Relaxed point defects in PdAl (P213)

Each is one defect in a periodic cell, named by the atoms that it adds and removes. Nearby atoms may have rearranged, and its site needn't be the most stable one. Unless it was free, the lattice is the bulk crystal's, which may come from another functional.

One Pd vacancy (Al32Pd31), relaxed in LDA:
63
Lattice="9.6178 0 0 0 9.6178 0 0 0 9.6178" pbc="T T T"
Al 7.668 9.179 0.45
Pd 5.295 0.5 0.486
Al 7.666 4.348 0.452
Al 2.849 4.356 0.458
Pd 0.486 5.295 0.5
Pd 5.299 5.307 0.494
Al 2.786 9.206 0.478
Al 1.896 1.896 1.896
Al 6.765 1.952 1.944
Pd 4.303 2.891 1.906
Pd 9.129 2.882 1.905
Pd 4.314 7.715 1.908
Pd 9.126 7.737 1.897
Al 1.944 6.765 1.952
Al 6.76 6.762 1.957
Al 4.356 0.458 2.849
Al 9.206 0.478 2.786
Pd 1.906 4.303 2.891
Pd 6.725 4.316 2.9
Al 4.347 5.259 2.855
Al 9.166 5.262 2.861
Pd 1.905 9.129 2.882
Pd 6.732 9.134 2.891
Pd 2.891 1.906 4.303
Pd 7.715 1.908 4.314
Al 5.259 2.855 4.347
Pd 2.9 6.725 4.316
Pd 7.708 6.72 4.32
Al 0.452 7.666 4.348
Al 5.267 7.669 4.348
Al 0.458 2.849 4.356
Pd 0.5 0.486 5.295
Pd 5.307 0.494 5.299
Al 2.855 4.347 5.259
Al 7.669 4.348 5.267
Pd 0.494 5.299 5.307
Pd 5.302 5.302 5.302
Al 2.861 9.166 5.262
Al 7.678 9.168 5.255
Pd 4.316 2.9 6.725
Pd 9.134 2.891 6.732
Pd 4.32 7.708 6.72
Pd 9.133 7.709 6.726
Al 1.952 1.944 6.765
Al 6.762 1.957 6.76
Al 1.957 6.76 6.762
Al 6.764 6.764 6.764
Al 9.179 0.45 7.668
Al 4.348 0.452 7.666
Pd 1.908 4.314 7.715
Pd 6.72 4.32 7.708
Al 4.348 5.267 7.669
Al 9.168 5.255 7.678
Pd 1.897 9.126 7.737
Pd 6.726 9.133 7.709
Pd 2.882 1.905 9.129
Pd 7.737 1.897 9.126
Pd 2.891 6.732 9.134
Pd 7.709 6.726 9.133
Al 0.478 2.786 9.206
Al 5.262 2.861 9.166
Al 0.45 7.668 9.179
Al 5.255 7.678 9.168

One Al vacancy (Al31Pd32), relaxed in LDA:
63
Lattice="9.6178 0 0 0 9.6178 0 0 0 9.6178" pbc="T T T"
Pd 0.493 0.493 0.493
Pd 5.291 0.486 0.491
Al 2.837 4.302 0.474
Al 7.672 4.354 0.456
Pd 0.491 5.291 0.486
Pd 5.297 5.291 0.495
Al 2.833 9.194 0.486
Al 7.669 9.173 0.463
Al 6.756 1.953 1.947
Pd 4.316 2.865 1.915
Pd 9.122 2.885 1.889
Pd 4.305 7.699 1.918
Pd 9.124 7.709 1.917
Al 1.947 6.756 1.953
Al 6.753 6.762 1.954
Al 4.302 0.474 2.837
Al 9.194 0.486 2.833
Al 4.341 5.235 2.849
Al 9.175 5.249 2.849
Pd 1.915 4.316 2.865
Pd 6.721 4.322 2.903
Pd 1.889 9.122 2.885
Pd 6.708 9.134 2.897
Pd 2.865 1.915 4.316
Pd 7.699 1.918 4.305
Al 0.474 2.837 4.302
Al 5.235 2.849 4.341
Pd 2.903 6.721 4.322
Pd 7.711 6.72 4.313
Al 0.456 7.672 4.354
Al 5.263 7.668 4.351
Al 2.849 4.341 5.235
Al 2.849 9.175 5.249
Pd 0.486 0.491 5.291
Pd 5.291 0.495 5.297
Al 7.668 4.351 5.263
Pd 0.495 5.297 5.291
Pd 5.302 5.302 5.302
Al 7.663 9.168 5.256
Pd 4.322 2.903 6.721
Pd 9.134 2.897 6.708
Pd 4.313 7.711 6.72
Pd 9.132 7.717 6.724
Al 1.953 1.947 6.756
Al 6.762 1.954 6.753
Al 1.954 6.753 6.762
Al 6.765 6.765 6.765
Al 4.354 0.456 7.672
Al 9.173 0.463 7.669
Pd 1.918 4.305 7.699
Pd 6.72 4.313 7.711
Al 4.351 5.263 7.668
Al 9.168 5.256 7.663
Pd 1.917 9.124 7.709
Pd 6.724 9.132 7.717
Pd 2.885 1.889 9.122
Pd 7.709 1.917 9.124
Pd 2.897 6.708 9.134
Pd 7.717 6.724 9.132
Al 0.486 2.833 9.194
Al 5.249 2.849 9.175
Al 0.463 7.669 9.173
Al 5.256 7.663 9.168
